Relaxed structures from a DFT study of these cases:
- N in place of one Mo atom in the top plane of the stepped Mo(321) surface
- N in place of one Mo atom 0.7 Å below the stepped Mo(321) surface
- N in place of one Mo atom 2.3 Å below the stepped Mo(321) surface
- N in place of one Mo atom 4.0 Å below the stepped Mo(321) surface

They can include metastable forms, forms that only their symmetry keeps from distorting, and reference structures, such as a clean host or a free molecule. Many lattices were held, and may come from another functional. Learned potentials proposed many of the starting structures, and made any amorphous part.

A slab (38 Mo and 1 N atoms), relaxed in rev-vdW-DF2 with the first 12 atoms held:
39
Lattice="8.1806 0 0 -3.6358 6.802 0 0 0 23.6" pbc="T T F"
Mo 0.909 1.943 5.5
Mo 3.636 1.943 5.5
Mo 6.363 1.943 5.5
Mo 0 4.373 6.341
Mo 2.727 4.373 6.341
Mo 5.454 4.373 6.341
Mo 0 0 7.183
Mo 2.727 0 7.183
Mo 5.454 0 7.183
Mo -0.909 2.429 8.025
Mo 1.818 2.429 8.025
Mo 4.545 2.429 8.025
Mo -1.848 4.841 8.818
Mo 0.874 4.844 8.805
Mo 3.61 4.844 8.807
Mo 0.877 0.469 9.679
Mo 3.606 0.472 9.665
Mo 6.333 0.469 9.682
Mo -0.013 2.91 10.535
Mo 2.72 2.906 10.52
Mo 5.456 2.919 10.53
Mo -0.905 5.342 11.379
Mo 1.837 5.327 11.36
Mo 4.556 5.341 11.37
Mo 4.53 0.933 12.203
Mo 1.81 0.976 12.222
Mo 7.268 0.97 12.23
Mo 3.671 3.367 13.027
Mo -1.792 3.378 13.117
Mo 0.925 3.436 13.072
Mo -2.759 5.841 13.874
Mo -0.07 5.787 13.861
Mo 2.734 5.765 13.922
Mo 5.21 1.18 14.635
Mo -0.149 1.535 14.61
Mo 2.596 1.458 14.634
N 6.437 2.692 15.206
Mo 4.696 3.8 15.297
Mo 1.967 3.876 15.379

A slab (38 Mo and 1 N atoms), relaxed in rev-vdW-DF2 with the first 12 atoms held:
39
Lattice="8.1806 0 0 -3.6358 6.802 0 0 0 23.6" pbc="T T F"
Mo 0.909 1.943 5.5
Mo 3.636 1.943 5.5
Mo 6.363 1.943 5.5
Mo 0 4.373 6.341
Mo 2.727 4.373 6.341
Mo 5.454 4.373 6.341
Mo 0 0 7.183
Mo 2.727 0 7.183
Mo 5.454 0 7.183
Mo -0.909 2.429 8.025
Mo 1.818 2.429 8.025
Mo 4.545 2.429 8.025
Mo -1.854 4.846 8.811
Mo 0.875 4.848 8.801
Mo 3.605 4.843 8.812
Mo 0.877 0.463 9.682
Mo 3.608 0.474 9.676
Mo 6.334 0.474 9.684
Mo -0.023 2.913 10.507
Mo 2.726 2.902 10.504
Mo 5.452 2.92 10.548
Mo -0.9 5.33 11.402
Mo 4.548 5.338 11.39
Mo 1.823 5.357 11.362
Mo 1.815 0.932 12.216
Mo 4.534 0.963 12.238
Mo 7.262 0.989 12.252
Mo 0.978 3.371 12.929
Mo 3.646 3.392 13.045
Mo -1.817 3.424 13.164
Mo -2.852 5.839 13.905
Mo 2.668 5.822 13.921
Mo -0.095 5.71 13.964
Mo 2.63 1.395 14.605
Mo 5.276 1.381 14.642
Mo -0.173 1.566 14.62
N -0.23 3.713 14.654
Mo 1.797 3.815 15.315
Mo 4.383 3.833 15.377

A slab (38 Mo and 1 N atoms), relaxed in rev-vdW-DF2 with the first 12 atoms held:
39
Lattice="8.1806 0 0 -3.6358 6.802 0 0 0 23.6" pbc="T T F"
Mo 0.909 1.943 5.5
Mo 3.636 1.943 5.5
Mo 6.363 1.943 5.5
Mo 0 4.373 6.341
Mo 2.727 4.373 6.341
Mo 5.454 4.373 6.341
Mo 0 0 7.183
Mo 2.727 0 7.183
Mo 5.454 0 7.183
Mo -0.909 2.429 8.025
Mo 1.818 2.429 8.025
Mo 4.545 2.429 8.025
Mo -1.849 4.843 8.812
Mo 0.873 4.85 8.809
Mo 3.605 4.84 8.801
Mo 0.881 0.463 9.671
Mo 3.607 0.472 9.683
Mo 6.332 0.471 9.694
Mo -0.013 2.913 10.512
Mo 2.71 2.911 10.521
Mo 5.446 2.917 10.54
Mo -0.905 5.337 11.397
Mo 1.82 5.341 11.352
Mo 4.554 5.347 11.363
Mo 1.802 0.968 12.233
Mo 4.533 0.961 12.238
Mo 7.259 0.956 12.196
Mo 0.882 3.394 13.057
Mo 3.622 3.409 13.053
Mo 6.361 3.354 13.077
Mo -2.768 5.797 13.865
Mo -0.013 5.803 13.892
Mo 2.703 5.873 13.872
Mo 5.41 1.447 14.625
Mo -0.054 1.442 14.693
Mo 2.708 1.368 14.654
Mo 4.414 3.89 15.334
Mo 1.83 3.8 15.401
N 1.249 2.052 16.004

A slab (38 Mo and 1 N atoms), relaxed in rev-vdW-DF2 with the first 12 atoms held:
39
Lattice="8.1806 0 0 -3.6358 6.802 0 0 0 23.6" pbc="T T F"
Mo 0.909 1.943 5.5
Mo 3.636 1.943 5.5
Mo 6.363 1.943 5.5
Mo 0 4.373 6.341
Mo 2.727 4.373 6.341
Mo 5.454 4.373 6.341
Mo 0 0 7.183
Mo 2.727 0 7.183
Mo 5.454 0 7.183
Mo -0.909 2.429 8.025
Mo 1.818 2.429 8.025
Mo 4.545 2.429 8.025
Mo -1.853 4.848 8.801
Mo 0.874 4.852 8.806
Mo 3.602 4.85 8.811
Mo 0.879 0.464 9.693
Mo 3.614 0.464 9.684
Mo 6.347 0.475 9.683
Mo -0.02 2.914 10.515
Mo 2.717 2.91 10.506
Mo 5.447 2.908 10.516
Mo 1.814 5.316 11.383
Mo 4.548 5.349 11.387
Mo -0.915 5.358 11.376
Mo 1.834 0.995 12.215
Mo 4.576 0.963 12.207
Mo 7.297 0.963 12.258
Mo -1.797 3.448 13.017
Mo 3.662 3.364 13.045
Mo 0.868 3.331 13.054
Mo 2.563 5.617 13.89
Mo -0.098 5.874 13.918
Mo -2.894 5.979 13.966
N 7.365 0.427 14.376
Mo 5.592 1.47 14.529
Mo 2.724 1.468 14.592
Mo -1.034 3.994 15.313
Mo 1.724 3.742 15.352
Mo 4.559 3.818 15.354

A slab (38 Mo and 1 N atoms), relaxed in rev-vdW-DF2 with the first 12 atoms held:
39
Lattice="8.1806 0 0 -3.6358 6.802 0 0 0 23.6" pbc="T T F"
Mo 0.909 1.943 5.5
Mo 3.636 1.943 5.5
Mo 6.363 1.943 5.5
Mo 0 4.373 6.341
Mo 2.727 4.373 6.341
Mo 5.454 4.373 6.341
Mo 0 0 7.183
Mo 2.727 0 7.183
Mo 5.454 0 7.183
Mo -0.909 2.429 8.025
Mo 1.818 2.429 8.025
Mo 4.545 2.429 8.025
Mo -1.844 4.843 8.802
Mo 0.878 4.848 8.812
Mo 3.601 4.852 8.812
Mo 0.891 0.462 9.675
Mo 3.607 0.469 9.686
Mo 6.344 0.477 9.692
Mo -0.012 2.9 10.528
Mo 2.71 2.912 10.523
Mo 5.422 2.92 10.509
Mo -0.887 5.338 11.388
Mo 1.808 5.339 11.366
Mo 4.556 5.35 11.355
Mo 1.811 0.958 12.219
Mo 4.554 0.967 12.235
Mo 7.307 0.97 12.237
Mo 6.344 3.383 12.996
Mo 0.902 3.358 13.095
Mo 3.611 3.405 13.056
Mo 2.713 5.884 13.816
Mo -2.747 5.768 13.887
Mo -0.059 5.803 13.967
Mo 5.325 1.448 14.606
Mo 2.568 1.47 14.591
N 0.946 2.579 15.157
Mo -0.808 3.59 15.217
Mo 4.53 3.87 15.381
Mo 2.01 4.235 15.517

A slab (38 Mo and 1 N atoms), relaxed in rev-vdW-DF2 with the first 12 atoms held:
39
Lattice="8.1806 0 0 -3.6358 6.802 0 0 0 23.6" pbc="T T F"
Mo 0.909 1.943 5.5
Mo 3.636 1.943 5.5
Mo 6.363 1.943 5.5
Mo 0 4.373 6.341
Mo 2.727 4.373 6.341
Mo 5.454 4.373 6.341
Mo 0 0 7.183
Mo 2.727 0 7.183
Mo 5.454 0 7.183
Mo -0.909 2.429 8.025
Mo 1.818 2.429 8.025
Mo 4.545 2.429 8.025
Mo -1.852 4.844 8.799
Mo 0.875 4.849 8.806
Mo 3.602 4.849 8.811
Mo 0.881 0.468 9.677
Mo 3.612 0.464 9.683
Mo 6.345 0.472 9.69
Mo -0.021 2.9 10.536
Mo 2.705 2.911 10.51
Mo 5.444 2.919 10.519
Mo -0.914 5.337 11.361
Mo 1.821 5.324 11.372
Mo 4.547 5.337 11.363
Mo 1.81 0.97 12.233
Mo 4.559 0.999 12.211
Mo 7.286 0.965 12.26
Mo 3.617 3.403 13.012
Mo 0.903 3.32 13.105
Mo -1.802 3.409 13.073
Mo 0.059 5.83 13.805
Mo -2.807 5.825 13.902
Mo 2.68 5.826 13.87
Mo 5.363 1.464 14.595
Mo 2.683 1.313 14.707
Mo 4.403 3.773 15.331
N -1.332 6.215 15.349
Mo 1.777 3.8 15.353
Mo -1.005 4.207 15.423

A slab (38 Mo and 1 N atoms), relaxed in rev-vdW-DF2 with the first 12 atoms held:
39
Lattice="8.1806 0 0 -3.6358 6.802 0 0 0 23.6" pbc="T T F"
Mo 0.909 1.943 5.5
Mo 3.636 1.943 5.5
Mo 6.363 1.943 5.5
Mo 0 4.373 6.341
Mo 2.727 4.373 6.341
Mo 5.454 4.373 6.341
Mo 0 0 7.183
Mo 2.727 0 7.183
Mo 5.454 0 7.183
Mo -0.909 2.429 8.025
Mo 1.818 2.429 8.025
Mo 4.545 2.429 8.025
Mo -1.849 4.841 8.824
Mo 3.619 4.84 8.803
Mo 0.884 4.851 8.796
Mo 0.877 0.472 9.681
Mo 3.595 0.455 9.676
Mo 6.331 0.476 9.676
Mo 0.024 2.937 10.502
Mo 2.742 2.908 10.499
Mo 5.469 2.915 10.595
Mo -0.935 5.281 11.408
Mo 1.852 5.331 11.352
Mo 4.547 5.398 11.351
Mo 4.433 0.809 12.152
Mo 1.795 0.974 12.217
Mo 7.253 1.092 12.263
N 5.647 2.433 12.677
Mo 1.019 3.408 13.008
Mo 3.794 3.427 13.06
Mo -0.025 5.808 13.924
Mo 2.73 5.803 13.898
Mo -2.782 5.896 13.895
Mo -1.46 3.539 13.998
Mo 5.307 1.341 14.539
Mo 2.628 1.464 14.644
Mo -0.037 1.391 14.696
Mo 1.906 3.817 15.327
Mo 4.449 3.874 15.438

A slab (38 Mo and 1 N atoms), relaxed in rev-vdW-DF2 with the first 12 atoms held:
39
Lattice="8.1806 0 0 -3.6358 6.802 0 0 0 23.6" pbc="T T F"
Mo 0.909 1.943 5.5
Mo 3.636 1.943 5.5
Mo 6.363 1.943 5.5
Mo 0 4.373 6.341
Mo 2.727 4.373 6.341
Mo 5.454 4.373 6.341
Mo 0 0 7.183
Mo 2.727 0 7.183
Mo 5.454 0 7.183
Mo -0.909 2.429 8.025
Mo 1.818 2.429 8.025
Mo 4.545 2.429 8.025
Mo -1.855 4.837 8.821
Mo 3.595 4.848 8.796
Mo 0.865 4.856 8.812
Mo 0.895 0.457 9.672
Mo 3.601 0.459 9.677
Mo 6.33 0.479 9.677
Mo -0.017 2.886 10.495
Mo 2.713 2.921 10.511
Mo 5.445 2.922 10.519
Mo 4.53 5.347 11.336
Mo 1.82 5.36 11.35
Mo -0.922 5.268 11.441
Mo 1.828 0.969 12.209
Mo 4.562 0.997 12.19
Mo 7.296 0.989 12.23
Mo 0.868 3.412 13.025
Mo 3.635 3.415 13.03
N -1.023 4.462 13.297
Mo -2.704 5.726 13.844
Mo 2.769 5.837 13.869
Mo 0.179 6.019 14.012
Mo 5.421 1.52 14.578
Mo 0.024 1.261 14.652
Mo 2.632 1.482 14.653
Mo -1.132 3.561 15.009
Mo 1.731 3.806 15.351
Mo 4.336 3.863 15.359

A slab (38 Mo and 1 N atoms), relaxed in rev-vdW-DF2 with the first 12 atoms held:
39
Lattice="8.1806 0 0 -3.6358 6.802 0 0 0 23.6" pbc="T T F"
Mo 0.909 1.943 5.5
Mo 3.636 1.943 5.5
Mo 6.363 1.943 5.5
Mo 0 4.373 6.341
Mo 2.727 4.373 6.341
Mo 5.454 4.373 6.341
Mo 0 0 7.183
Mo 2.727 0 7.183
Mo 5.454 0 7.183
Mo -0.909 2.429 8.025
Mo 1.818 2.429 8.025
Mo 4.545 2.429 8.025
Mo -1.862 4.844 8.823
Mo 3.598 4.84 8.811
Mo 0.871 4.863 8.802
Mo 0.874 0.444 9.691
Mo 3.583 0.475 9.688
Mo 6.317 0.481 9.687
Mo 0.059 2.897 10.397
Mo 2.734 2.913 10.512
Mo 5.447 2.936 10.608
Mo 1.793 5.374 11.363
Mo 4.468 5.386 11.395
Mo -0.979 5.262 11.473
N -1.188 3.217 12.068
Mo 1.765 0.943 12.229
Mo 4.444 0.934 12.232
Mo 7.173 1.099 12.306
Mo 0.907 3.385 12.964
Mo 3.649 3.405 13.07
Mo 2.611 5.829 13.902
Mo -2.899 5.878 13.915
Mo -0.119 5.842 14.001
Mo -1.544 3.544 14.057
Mo 2.561 1.457 14.637
Mo 5.216 1.342 14.667
Mo -0.15 1.388 14.725
Mo 1.625 3.815 15.271
Mo 4.324 3.851 15.391

A slab (38 Mo and 1 N atoms), relaxed in rev-vdW-DF2 with the first 12 atoms held:
39
Lattice="8.1806 0 0 -3.6358 6.802 0 0 0 23.6" pbc="T T F"
Mo 0.909 1.943 5.5
Mo 3.636 1.943 5.5
Mo 6.363 1.943 5.5
Mo 0 4.373 6.341
Mo 2.727 4.373 6.341
Mo 5.454 4.373 6.341
Mo 0 0 7.183
Mo 2.727 0 7.183
Mo 5.454 0 7.183
Mo -0.909 2.429 8.025
Mo 1.818 2.429 8.025
Mo 4.545 2.429 8.025
Mo 0.88 4.849 8.807
Mo 3.605 4.842 8.821
Mo -1.866 4.858 8.83
Mo 0.875 0.461 9.678
Mo 3.609 0.456 9.673
Mo 6.339 0.465 9.656
Mo -0.025 2.912 10.501
Mo 2.719 2.916 10.481
Mo 5.434 2.91 10.517
Mo -0.904 5.339 11.355
Mo 1.889 5.363 11.386
Mo 7.288 0.857 12.191
Mo 1.819 0.969 12.168
Mo 4.526 0.972 12.206
N 3.644 5.582 12.53
Mo 0.869 3.373 13.021
Mo 6.345 3.369 12.985
Mo 3.634 3.518 12.956
Mo -2.841 5.824 13.748
Mo -0.093 5.803 13.884
Mo 2.52 5.848 14.202
Mo -0.128 1.387 14.626
Mo 2.608 1.441 14.583
Mo 5.301 1.531 14.614
Mo -0.992 3.871 15.322
Mo 4.441 3.865 15.326
Mo 1.675 3.717 15.407

A slab (38 Mo and 1 N atoms), relaxed in rev-vdW-DF2 with the first 12 atoms held:
39
Lattice="8.1806 0 0 -3.6358 6.802 0 0 0 23.6" pbc="T T F"
Mo 0.909 1.943 5.5
Mo 3.636 1.943 5.5
Mo 6.363 1.943 5.5
Mo 0 4.373 6.341
Mo 2.727 4.373 6.341
Mo 5.454 4.373 6.341
Mo 0 0 7.183
Mo 2.727 0 7.183
Mo 5.454 0 7.183
Mo -0.909 2.429 8.025
Mo 1.818 2.429 8.025
Mo 4.545 2.429 8.025
Mo -1.814 4.806 8.819
Mo 0.901 4.828 8.811
Mo 3.645 4.849 8.924
Mo 6.223 0.597 9.589
Mo 0.838 0.342 9.746
Mo 3.588 0.419 9.686
Mo 2.725 2.82 10.528
Mo 0.01 2.868 10.521
Mo 5.439 2.922 10.531
N 3.777 6.114 10.645
Mo -0.853 5.291 11.377
Mo 1.977 5.293 11.374
Mo 7.352 0.783 12.169
Mo 1.879 0.866 12.238
Mo 4.612 0.905 12.216
Mo -1.769 3.329 13.012
Mo 0.949 3.313 13.041
Mo 3.683 3.326 13.031
Mo 0.031 5.74 13.905
Mo 2.759 5.71 13.935
Mo -2.665 5.769 13.89
Mo -0.015 1.343 14.624
Mo 2.732 1.39 14.614
Mo 5.463 1.361 14.601
Mo 4.587 3.792 15.324
Mo -0.909 3.769 15.35
Mo 1.832 3.765 15.373
